Relaxed crystal structures

Ca12IrV7O32 (P1), relaxed in r2SCAN:
{"group": "P1", "cell": {"a": 8.802, "b": 8.979, "c": 9.456, "alpha": 108.52, "beta": 109.18, "gamma": 77.63}, "sites": [["Ca", "1a", 0, 0, 0], ["Ca", "1a", 0.2196, 0.1819, 0.793], ["Ca", "1a", 0.3117, 0.3106, 0.1923], ["Ca", "1a", 0.2718, 0.7233, 0.4325], ["Ca", "1a", 0.4734, 0.952, 0.2701], ["Ca", "1a", 0.5579, 0.0332, 0.6597], ["Ca", "1a", 0.5211, 0.4647, -0.0633], ["Ca", "1a", 0.7184, 0.6921, 0.7744], ["Ca", "1a", 0.8359, 0.7607, 0.162], ["Ca", "1a", 0.7812, 0.2331, 0.5029], ["Ca", "1a", 0.9641, 0.4241, 0.249], ["Ca", "1a", 0.0722, 0.5212, 0.6367], ["Ir", "1a", 0.1814, 0.6255, 0.0389], ["V", "1a", 0.3701, 0.8153, 0.8866], ["V", "1a", 0.4083, 0.3744, 0.5711], ["V", "1a", 0.6342, 0.6017, 0.3921], ["V", "1a", 0.6491, 0.1185, 0.0517], ["V", "1a", 0.885, 0.3434, 0.8739], ["V", "1a", 0.9052, 0.8944, 0.564], ["V", "1a", 0.1228, 0.0939, 0.3759], ["O", "1a", 0.566, 0.1386, 0.198], ["O", "1a", 0.9732, 0.3825, 0.7547], ["O", "1a", 0.0071, 0.0529, 0.6316], ["O", "1a", 0.4859, 0.4874, 0.3339], ["O", "1a", 0.5038, 0.1727, -0.1021], ["O", "1a", 0.0404, 0.2579, 1.0013], ["O", "1a", 0.2618, -0.0092, 0.95], ["O", "1a", 0.2949, 0.4237, -0.0017], ["O", "1a", 0.8303, 0.885, 0.7077], ["O", "1a", 0.2043, 0.1221, 0.2455], ["O", "1a", 0.2952, 0.7694, 0.1978], ["O", "1a", 0.744, 0.2222, 0.7607], ["O", "1a", 0.7528, 0.9396, 0.4088], ["O", "1a", 0.2741, 0.0203, 0.5145], ["O", "1a", 0.5445, 0.7876, 0.4665], ["O", "1a", 0.5057, 0.2003, 0.48], ["O", "1a", 0.1015, 0.586, 0.1968], ["O", "1a", 0.4268, 0.8219, 0.7331], ["O", "1a", 0.5412, 0.5025, 0.6891], ["O", "1a", 0.9966, 0.9587, 0.2657], ["O", "1a", 0.9818, 0.716, -0.0562], ["O", "1a", 0.5365, 0.779, 1.0327], ["O", "1a", 0.7878, 0.5134, 0.9683], ["O", "1a", 0.7387, 0.9329, -0.0178], ["O", "1a", 0.3255, 0.3377, 0.6937], ["O", "1a", 0.7144, 0.5879, 0.2448], ["O", "1a", 0.7967, 0.2351, 0.1099], ["O", "1a", 0.2593, 0.6597, 0.8564], ["O", "1a", 0.245, 0.456, 0.4468], ["O", "1a", 0.7833, 0.5372, 0.5386], ["O", "1a", 0.0091, 0.2721, 0.4409], ["O", "1a", 1.0259, 0.7226, 0.5043]]}

Ca12RuV7O32 (P1), relaxed in r2SCAN:
{"group": "P1", "cell": {"a": 8.828, "b": 8.961, "c": 9.437, "alpha": 108.75, "beta": 109.43, "gamma": 77.64}, "sites": [["Ca", "1a", 0, 0, 0], ["Ca", "1a", 0.2202, 0.1797, 0.7888], ["Ca", "1a", 0.3122, 0.3033, 0.1877], ["Ca", "1a", 0.2697, 0.7229, 0.4277], ["Ca", "1a", 0.4684, 0.947, 0.2673], ["Ca", "1a", 0.5581, 0.0327, 0.6594], ["Ca", "1a", 0.52, 0.4707, -0.0609], ["Ca", "1a", 0.7145, 0.6914, 0.7703], ["Ca", "1a", 0.8303, 0.7616, 0.1631], ["Ca", "1a", 0.7781, 0.2299, 0.4983], ["Ca", "1a", 0.9638, 0.4245, 0.2513], ["Ca", "1a", 0.0711, 0.5209, 0.6367], ["Ru", "1a", 0.172, 0.6211, 0.0358], ["V", "1a", 0.3687, 0.816, 0.8848], ["V", "1a", 0.4061, 0.3735, 0.5689], ["V", "1a", 0.631, 0.5979, 0.3888], ["V", "1a", 0.6503, 0.1173, 0.052], ["V", "1a", 0.8851, 0.3434, 0.8725], ["V", "1a", 0.9035, 0.8911, 0.5614], ["V", "1a", 0.1216, 0.0923, 0.3758], ["O", "1a", 0.5692, 0.1361, 0.1993], ["O", "1a", 0.9746, 0.3811, 0.7543], ["O", "1a", 0.0075, 0.0485, 0.6288], ["O", "1a", 0.4829, 0.4838, 0.3321], ["O", "1a", 0.5049, 0.1747, -0.1007], ["O", "1a", 0.0395, 0.2593, 1.0023], ["O", "1a", 0.263, -0.0066, 0.9512], ["O", "1a", 0.2926, 0.4273, -0.0008], ["O", "1a", 0.8319, 0.8818, 0.7071], ["O", "1a", 0.2017, 0.1198, 0.2443], ["O", "1a", 0.2926, 0.7647, 0.1924], ["O", "1a", 0.7458, 0.2198, 0.758], ["O", "1a", 0.7492, 0.9373, 0.4073], ["O", "1a", 0.2741, 0.0196, 0.5149], ["O", "1a", 0.5441, 0.7846, 0.4666], ["O", "1a", 0.503, 0.1983, 0.4784], ["O", "1a", 0.0952, 0.5872, 0.1928], ["O", "1a", 0.4251, 0.8239, 0.7315], ["O", "1a", 0.5394, 0.5021, 0.6863], ["O", "1a", 0.9949, 0.9564, 0.2663], ["O", "1a", 0.9838, 0.7152, -0.0608], ["O", "1a", 0.5358, 0.7773, 1.0305], ["O", "1a", 0.7866, 0.5151, 0.9643], ["O", "1a", 0.7377, 0.9308, -0.0199], ["O", "1a", 0.3248, 0.3384, 0.6933], ["O", "1a", 0.7079, 0.5835, 0.2388], ["O", "1a", 0.8002, 0.2317, 0.1114], ["O", "1a", 0.2585, 0.6608, 0.8508], ["O", "1a", 0.2429, 0.4539, 0.4427], ["O", "1a", 0.7816, 0.5329, 0.5345], ["O", "1a", 0.0092, 0.2706, 0.4419], ["O", "1a", 1.0199, 0.7176, 0.4967]]}

Ca12RuV7O32 (P1), relaxed in PBE0:
{"group": "P1", "cell": {"a": 8.626, "b": 8.973, "c": 9.684, "alpha": 104.55, "beta": 108, "gamma": 78.64}, "sites": [["Ca", "1a", 0, 0, 0], ["Ca", "1a", 0.1995, 0.2047, 0.8273], ["Ca", "1a", 0.3072, 0.3362, 0.2314], ["Ca", "1a", 0.2302, 0.7454, 0.4259], ["Ca", "1a", 0.4589, 0.9573, 0.2889], ["Ca", "1a", 0.5395, 0.0331, 0.6674], ["Ca", "1a", 0.5047, 0.4425, -0.0722], ["Ca", "1a", 0.7132, 0.6907, 0.7802], ["Ca", "1a", 0.8241, 0.7657, 0.1606], ["Ca", "1a", 0.7618, 0.2675, 0.5366], ["Ca", "1a", 0.934, 0.414, 0.2489], ["Ca", "1a", 0.0704, 0.5509, 0.6587], ["Ru", "1a", 0.1713, 0.6273, 0.0548], ["V", "1a", 0.373, 0.8243, 0.9109], ["V", "1a", 0.3878, 0.3886, 0.5811], ["V", "1a", 0.6383, 0.6142, 0.4161], ["V", "1a", 0.6165, 0.1406, 0.0618], ["V", "1a", 0.8602, 0.3611, 0.8885], ["V", "1a", 0.8936, 0.9274, 0.6013], ["V", "1a", 0.1026, 0.0928, 0.3844], ["O", "1a", 0.5163, 0.1422, 0.1875], ["O", "1a", 0.9572, 0.4047, 0.7779], ["O", "1a", -0.0113, 0.0862, 0.6644], ["O", "1a", 0.5197, 0.4734, 0.3511], ["O", "1a", 0.4806, 0.1597, -0.1063], ["O", "1a", 0.0077, 0.2674, 1.0128], ["O", "1a", 0.2383, -0.0146, 0.9388], ["O", "1a", 0.285, 0.4345, 0.0238], ["O", "1a", 0.817, 0.9021, 0.7382], ["O", "1a", 0.1744, 0.1265, 0.2492], ["O", "1a", 0.2847, 0.7659, 0.2003], ["O", "1a", 0.7165, 0.2486, 0.7821], ["O", "1a", 0.7286, 0.9812, 0.4648], ["O", "1a", 0.2664, 0.0298, 0.516], ["O", "1a", 0.5232, 0.7822, 0.4764], ["O", "1a", 0.4775, 0.2249, 0.4883], ["O", "1a", 0.0872, 0.5832, 0.2039], ["O", "1a", 0.4521, 0.8285, 0.7731], ["O", "1a", 0.5279, 0.5049, 0.6824], ["O", "1a", 1.0025, 0.9381, 0.3098], ["O", "1a", 0.9809, 0.7255, -0.0361], ["O", "1a", 0.5291, 0.8119, 1.0646], ["O", "1a", 0.762, 0.5301, 0.9697], ["O", "1a", 0.7571, 0.9825, 0.0402], ["O", "1a", 0.3021, 0.3508, 0.7037], ["O", "1a", 0.7368, 0.6261, 0.2921], ["O", "1a", 0.7063, 0.3031, 0.1101], ["O", "1a", 0.2718, 0.6613, 0.8807], ["O", "1a", 0.2257, 0.4789, 0.4631], ["O", "1a", 0.7872, 0.5588, 0.5656], ["O", "1a", -0.0246, 0.261, 0.4315], ["O", "1a", 1.0272, 0.7686, 0.5553]]}

Ca12AgV7O32 (P1), relaxed in r2SCAN:
{"group": "P1", "cell": {"a": 9.071, "b": 9.009, "c": 9.063, "alpha": 105.41, "beta": 105.83, "gamma": 78.14}, "sites": [["Ca", "1a", 0, 0, 0], ["Ca", "1a", 0.2289, 0.2271, 0.8309], ["Ca", "1a", 0.3187, 0.3929, 0.2491], ["Ca", "1a", 0.2549, 0.7956, 0.4405], ["Ca", "1a", 0.3863, 0.9836, 0.2283], ["Ca", "1a", 0.5761, 0.0809, 0.6167], ["Ca", "1a", 0.5427, 0.514, 0.0292], ["Ca", "1a", 0.6791, 0.7242, 0.8273], ["Ca", "1a", 0.8699, 0.8113, 0.2171], ["Ca", "1a", 0.7152, 0.2849, 0.4133], ["Ca", "1a", 0.9329, 0.4104, 0.1943], ["Ca", "1a", 0.0339, 0.5714, 0.606], ["Ag", "1a", 0.1337, 0.6249, 0.0072], ["V", "1a", 0.3344, 0.8225, 0.8728], ["V", "1a", 0.3809, 0.4325, 0.6049], ["V", "1a", 0.6448, 0.6613, 0.4125], ["V", "1a", 0.6073, 0.143, 0.0373], ["V", "1a", 0.878, 0.3749, 0.8434], ["V", "1a", 0.9168, 0.9809, 0.5758], ["V", "1a", 0.1052, 0.1624, 0.3923], ["O", "1a", 0.4938, 0.1639, 0.1667], ["O", "1a", 1.0189, 0.465, 0.8139], ["O", "1a", 0.0443, 0.1098, 0.6195], ["O", "1a", 0.5361, 0.5149, 0.3342], ["O", "1a", 0.5037, 0.1753, -0.1425], ["O", "1a", -0.0177, 0.2485, 0.9552], ["O", "1a", 0.2466, 0.0019, 0.9505], ["O", "1a", 0.3128, 0.4487, 0.0197], ["O", "1a", 0.8475, 0.9703, 0.729], ["O", "1a", 0.1627, 0.2108, 0.2451], ["O", "1a", 0.2312, 0.7937, 0.1661], ["O", "1a", 0.758, 0.2906, 0.682], ["O", "1a", 0.7542, 1.0224, 0.4313], ["O", "1a", 0.281, 0.056, 0.4683], ["O", "1a", 0.5256, 0.8363, 0.4322], ["O", "1a", 0.4763, 0.285, 0.4821], ["O", "1a", 0.087, 0.5809, 0.1902], ["O", "1a", 0.3988, 0.8372, 0.7197], ["O", "1a", 0.4988, 0.5307, 0.7633], ["O", "1a", 0.9917, 1.0289, 0.2814], ["O", "1a", 0.9377, 0.7664, -0.0203], ["O", "1a", 0.4929, 0.783, 1.0189], ["O", "1a", 0.7794, 0.5142, 0.9648], ["O", "1a", 0.7185, 0.9666, 0.0171], ["O", "1a", 0.2534, 0.3537, 0.6534], ["O", "1a", 0.7536, 0.6353, 0.277], ["O", "1a", 0.7192, 0.2882, 0.1273], ["O", "1a", 0.1944, 0.6971, 0.831], ["O", "1a", 0.2625, 0.5524, 0.4876], ["O", "1a", 0.7584, 0.6294, 0.5887], ["O", "1a", -0.0304, 0.3381, 0.4329], ["O", "1a", 1.0088, 0.8016, 0.494]]}

Ca12V7MoO32 (P1), relaxed in r2SCAN:
{"group": "P1", "cell": {"a": 8.86, "b": 8.963, "c": 9.448, "alpha": 108.98, "beta": 109.7, "gamma": 77.76}, "sites": [["Ca", "1a", 0, 0, 0], ["Ca", "1a", 0.2237, 0.1807, 0.7889], ["Ca", "1a", 0.3169, 0.2952, 0.1865], ["Ca", "1a", 0.2712, 0.7254, 0.431], ["Ca", "1a", 0.4679, 0.9465, 0.2697], ["Ca", "1a", 0.5596, 0.0351, 0.6599], ["Ca", "1a", 0.5195, 0.4734, -0.0594], ["Ca", "1a", 0.717, 0.6935, 0.7705], ["Ca", "1a", 0.8228, 0.7653, 0.1673], ["Ca", "1a", 0.778, 0.2311, 0.4995], ["Ca", "1a", 0.9644, 0.4243, 0.2561], ["Ca", "1a", 0.0719, 0.5229, 0.6397], ["Mo", "1a", 0.1673, 0.6182, 0.0409], ["V", "1a", 0.3702, 0.8178, 0.8856], ["V", "1a", 0.406, 0.3754, 0.5684], ["V", "1a", 0.63, 0.5967, 0.3894], ["V", "1a", 0.6526, 0.1166, 0.0531], ["V", "1a", 0.886, 0.3459, 0.8752], ["V", "1a", 0.904, 0.8932, 0.5633], ["V", "1a", 0.1223, 0.0914, 0.3777], ["O", "1a", 0.5719, 0.1353, 0.2004], ["O", "1a", 0.9791, 0.3847, 0.761], ["O", "1a", 0.0084, 0.0506, 0.6299], ["O", "1a", 0.4805, 0.4841, 0.333], ["O", "1a", 0.509, 0.1735, -0.1006], ["O", "1a", 0.0382, 0.2632, 1.0074], ["O", "1a", 0.263, -0.0048, 0.9514], ["O", "1a", 0.2946, 0.4257, 0.0013], ["O", "1a", 0.8319, 0.8862, 0.7086], ["O", "1a", 0.2006, 0.1193, 0.2459], ["O", "1a", 0.2957, 0.7644, 0.1894], ["O", "1a", 0.7474, 0.2219, 0.7567], ["O", "1a", 0.7488, 0.938, 0.4086], ["O", "1a", 0.2762, 0.0195, 0.5165], ["O", "1a", 0.5464, 0.7836, 0.4703], ["O", "1a", 0.502, 0.2, 0.477], ["O", "1a", 0.087, 0.5911, 0.1926], ["O", "1a", 0.4264, 0.826, 0.7327], ["O", "1a", 0.5401, 0.5037, 0.685], ["O", "1a", 0.9973, 0.9529, 0.2693], ["O", "1a", 0.9884, 0.7173, -0.0688], ["O", "1a", 0.5362, 0.7805, 1.0333], ["O", "1a", 0.7861, 0.5183, 0.9644], ["O", "1a", 0.7396, 0.9298, -0.0172], ["O", "1a", 0.3274, 0.3392, 0.6936], ["O", "1a", 0.7053, 0.5822, 0.2387], ["O", "1a", 0.8032, 0.2304, 0.1144], ["O", "1a", 0.2646, 0.6597, 0.8484], ["O", "1a", 0.2422, 0.4554, 0.4421], ["O", "1a", 0.782, 0.5304, 0.5336], ["O", "1a", 0.0109, 0.2696, 0.445], ["O", "1a", 1.0193, 0.7191, 0.4993]]}

Ca12RhV7O32 (P1), relaxed in r2SCAN:
{"group": "P1", "cell": {"a": 8.812, "b": 8.972, "c": 9.445, "alpha": 108.69, "beta": 109.28, "gamma": 77.45}, "sites": [["Ca", "1a", 0, 0, 0], ["Ca", "1a", 0.2176, 0.1825, 0.7917], ["Ca", "1a", 0.3105, 0.3095, 0.19], ["Ca", "1a", 0.2713, 0.7231, 0.4326], ["Ca", "1a", 0.4731, 0.9521, 0.2706], ["Ca", "1a", 0.5571, 0.0321, 0.6626], ["Ca", "1a", 0.5185, 0.4693, -0.0611], ["Ca", "1a", 0.7175, 0.6899, 0.7743], ["Ca", "1a", 0.835, 0.7612, 0.1615], ["Ca", "1a", 0.7797, 0.231, 0.5014], ["Ca", "1a", 0.9637, 0.4253, 0.2516], ["Ca", "1a", 0.0709, 0.5221, 0.6394], ["Rh", "1a", 0.1791, 0.6277, 0.0426], ["V", "1a", 0.3696, 0.8173, 0.887], ["V", "1a", 0.4069, 0.3735, 0.5712], ["V", "1a", 0.6318, 0.6014, 0.3907], ["V", "1a", 0.6497, 0.1199, 0.0537], ["V", "1a", 0.8831, 0.3427, 0.8736], ["V", "1a", 0.9044, 0.8917, 0.5633], ["V", "1a", 0.1223, 0.0941, 0.3764], ["O", "1a", 0.5694, 0.1393, 0.2019], ["O", "1a", 0.9687, 0.3804, 0.752], ["O", "1a", 0.0073, 0.0495, 0.6325], ["O", "1a", 0.4831, 0.488, 0.3329], ["O", "1a", 0.5022, 0.1773, -0.0977], ["O", "1a", 0.0398, 0.2588, 1.0017], ["O", "1a", 0.2635, -0.0055, 0.9523], ["O", "1a", 0.2913, 0.428, -0.0015], ["O", "1a", 0.8306, 0.8812, 0.7071], ["O", "1a", 0.2038, 0.1219, 0.2459], ["O", "1a", 0.2939, 0.7701, 0.1979], ["O", "1a", 0.7435, 0.2194, 0.7622], ["O", "1a", 0.7524, 0.9381, 0.4083], ["O", "1a", 0.273, 0.0209, 0.516], ["O", "1a", 0.5428, 0.7883, 0.4657], ["O", "1a", 0.5051, 0.1984, 0.4816], ["O", "1a", 0.0999, 0.5869, 0.1967], ["O", "1a", 0.4262, 0.8235, 0.7329], ["O", "1a", 0.5398, 0.5021, 0.6884], ["O", "1a", 0.9953, 0.9593, 0.2661], ["O", "1a", 0.9814, 0.7167, -0.0531], ["O", "1a", 0.5365, 0.7793, 1.0325], ["O", "1a", 0.7856, 0.5139, 0.9671], ["O", "1a", 0.7368, 0.9336, -0.0199], ["O", "1a", 0.3238, 0.3392, 0.6947], ["O", "1a", 0.7108, 0.5867, 0.2423], ["O", "1a", 0.7989, 0.2343, 0.1117], ["O", "1a", 0.2578, 0.6638, 0.856], ["O", "1a", 0.2444, 0.4545, 0.4453], ["O", "1a", 0.7813, 0.5365, 0.5369], ["O", "1a", 0.009, 0.2725, 0.4423], ["O", "1a", 1.0237, 0.7188, 0.5012]]}

Ca12PtV7O32 (P1), relaxed in r2SCAN:
{"group": "P1", "cell": {"a": 8.946, "b": 8.929, "c": 9.341, "alpha": 109.16, "beta": 108.96, "gamma": 78.59}, "sites": [["Ca", "1a", 0, 0, 0], ["Ca", "1a", 0.2324, 0.1896, 0.8221], ["Ca", "1a", 0.2789, 0.314, 0.2113], ["Ca", "1a", 0.2588, 0.7279, 0.4711], ["Ca", "1a", 0.4594, 0.9332, 0.307], ["Ca", "1a", 0.5716, 0.0645, 0.6897], ["Ca", "1a", 0.4927, 0.4975, 0.0503], ["Ca", "1a", 0.6903, 0.7353, 0.8413], ["Ca", "1a", 0.8331, 0.7834, 0.251], ["Ca", "1a", 0.7659, 0.2154, 0.4861], ["Ca", "1a", 0.9421, 0.4301, 0.291], ["Ca", "1a", 0.0379, 0.5476, 0.6767], ["Pt", "1a", 0.1124, 0.644, 0.0617], ["V", "1a", 0.3322, 0.8386, 0.9307], ["V", "1a", 0.4212, 0.3875, 0.6104], ["V", "1a", 0.6123, 0.6071, 0.4386], ["V", "1a", 0.6411, 0.1243, 0.1057], ["V", "1a", 0.8641, 0.3761, 0.9199], ["V", "1a", 0.9122, 0.8852, 0.6241], ["V", "1a", 0.1191, 0.1147, 0.4451], ["O", "1a", 0.6412, 0.0105, 0.2208], ["O", "1a", 0.9368, 0.5165, 0.8694], ["O", "1a", 0.0396, 0.0188, 0.7488], ["O", "1a", 0.4559, 0.4991, 0.3428], ["O", "1a", 0.4611, 0.2262, 0.049], ["O", "1a", 0.015, 0.268, 1.0216], ["O", "1a", 0.2908, 0.0097, 1.0699], ["O", "1a", 0.2426, 0.4447, 0.009], ["O", "1a", 0.8674, 0.8089, 0.7462], ["O", "1a", 0.1131, 0.1807, 0.2902], ["O", "1a", 0.2697, 0.763, 0.2259], ["O", "1a", 0.7579, 0.2525, 0.7575], ["O", "1a", 0.7375, 0.9686, 0.5176], ["O", "1a", 0.3013, 0.0205, 0.5203], ["O", "1a", 0.5484, 0.7754, 0.5674], ["O", "1a", 0.4838, 0.2247, 0.4692], ["O", "1a", 0.0731, 0.5838, 0.2304], ["O", "1a", 0.3503, 0.8829, 0.7759], ["O", "1a", 0.5486, 0.5251, 0.687], ["O", "1a", 0.9807, 0.9901, 0.3931], ["O", "1a", 0.9274, 0.8055, 0.0636], ["O", "1a", 0.5092, 0.7442, 1.0086], ["O", "1a", 0.7562, 0.4809, 1.0481], ["O", "1a", 0.6986, 1.0221, -0.0633], ["O", "1a", 0.4151, 0.3172, 0.761], ["O", "1a", 0.641, 0.6697, 0.2953], ["O", "1a", 0.7678, 0.2574, 0.2307], ["O", "1a", 0.1805, 0.7185, 0.8969], ["O", "1a", 0.2374, 0.4749, 0.5245], ["O", "1a", 0.7853, 0.4944, 0.5096], ["O", "1a", 0.0611, 0.2685, 0.5932], ["O", "1a", 0.995, 0.7206, 0.5037]]}

Ca12PdV7O32 (P1), relaxed in r2SCAN:
{"group": "P1", "cell": {"a": 8.981, "b": 8.891, "c": 9.659, "alpha": 113.21, "beta": 111.13, "gamma": 75.29}, "sites": [["Ca", "1a", 0, 0, 0], ["Ca", "1a", 0.1935, 0.1856, 0.7776], ["Ca", "1a", 0.2749, 0.3151, 0.1689], ["Ca", "1a", 0.2791, 0.7235, 0.5104], ["Ca", "1a", 0.4546, 0.9471, 0.3104], ["Ca", "1a", 0.5583, 0.082, 0.7178], ["Ca", "1a", 0.4511, 0.5157, 0.0031], ["Ca", "1a", 0.7128, 0.7213, 0.7719], ["Ca", "1a", 0.7648, 0.8106, 0.176], ["Ca", "1a", 0.7456, 0.2446, 0.4716], ["Ca", "1a", 0.96, 0.4429, 0.2997], ["Ca", "1a", 0.0685, 0.5211, 0.6881], ["Pd", "1a", 0.0929, 0.6638, 0.0837], ["V", "1a", 0.3576, 0.8562, 0.8832], ["V", "1a", 0.4072, 0.3873, 0.5968], ["V", "1a", 0.6277, 0.5957, 0.3968], ["V", "1a", 0.6304, 0.148, 0.0988], ["V", "1a", 0.8553, 0.3721, 0.9072], ["V", "1a", 0.9082, 0.889, 0.5766], ["V", "1a", 0.1228, 0.0647, 0.371], ["O", "1a", 0.56, 0.1028, 0.2185], ["O", "1a", 0.9081, 0.3007, 0.7374], ["O", "1a", 0.0797, -0.0399, 0.6106], ["O", "1a", 0.4754, 0.481, 0.3167], ["O", "1a", 0.4703, 0.233, -0.0225], ["O", "1a", -0.0137, 0.2852, 1.0436], ["O", "1a", 0.2378, 0.0348, 0.9577], ["O", "1a", 0.1897, 0.451, -0.034], ["O", "1a", 0.8335, 0.9562, 0.7368], ["O", "1a", 0.188, 0.1215, 0.2557], ["O", "1a", 0.2925, 0.7379, 0.1497], ["O", "1a", 0.6719, 0.3307, 0.8748], ["O", "1a", 0.7643, 0.9538, 0.4288], ["O", "1a", 0.2944, -0.0042, 0.4893], ["O", "1a", 0.5609, 0.7878, 0.5068], ["O", "1a", 0.5175, 0.2018, 0.5207], ["O", "1a", 0.1207, 0.5863, 0.253], ["O", "1a", 0.4367, 0.8961, 0.7644], ["O", "1a", 0.5236, 0.5387, 0.6692], ["O", "1a", 1.0065, 0.9056, 0.2298], ["O", "1a", 0.9945, 0.7238, -0.1083], ["O", "1a", 0.503, 0.7829, 1.0251], ["O", "1a", 0.8548, 0.5879, 0.993], ["O", "1a", 0.7273, 0.9725, -0.009], ["O", "1a", 0.3371, 0.3545, 0.7273], ["O", "1a", 0.6809, 0.6097, 0.2464], ["O", "1a", 0.7716, 0.2711, 0.2247], ["O", "1a", 0.246, 0.7041, 0.7638], ["O", "1a", 0.241, 0.4378, 0.4586], ["O", "1a", 0.7766, 0.5179, 0.5353], ["O", "1a", 0.0275, 0.2349, 0.4834], ["O", "1a", 0.9623, 0.6825, 0.5123]]}

Ca3V2O8 (P-1), no spin, relaxed in r2SCAN:
{"group": "P-1", "cell": {"a": 5.481, "b": 7.04, "c": 8.954, "alpha": 71.86, "beta": 89.67, "gamma": 89.95}, "sites": [["Ca", "2i", 0.1899, 0.2546, 0.2451], ["Ca", "2i", 0.2474, 0.6384, 0.4602], ["Ca", "2i", 0.2493, 0.8479, 0.0661], ["V", "2i", 0.2617, 0.4364, 0.8485], ["V", "2i", 0.2629, 0.0559, 0.6615], ["O", "2i", 0.0064, 0.5673, 0.2505], ["O", "2i", 0.0595, 0.0092, 0.8152], ["O", "2i", 0.1992, 0.2782, 0.5188], ["O", "2i", 0.2132, 0.8649, 0.5913], ["O", "2i", 0.2245, 0.6101, 0.9393], ["O", "2i", 0.3222, 0.2117, 0.9888], ["O", "2i", 0.4375, 0.9382, 0.2813], ["O", "2i", 0.4968, 0.4921, 0.7139]]}
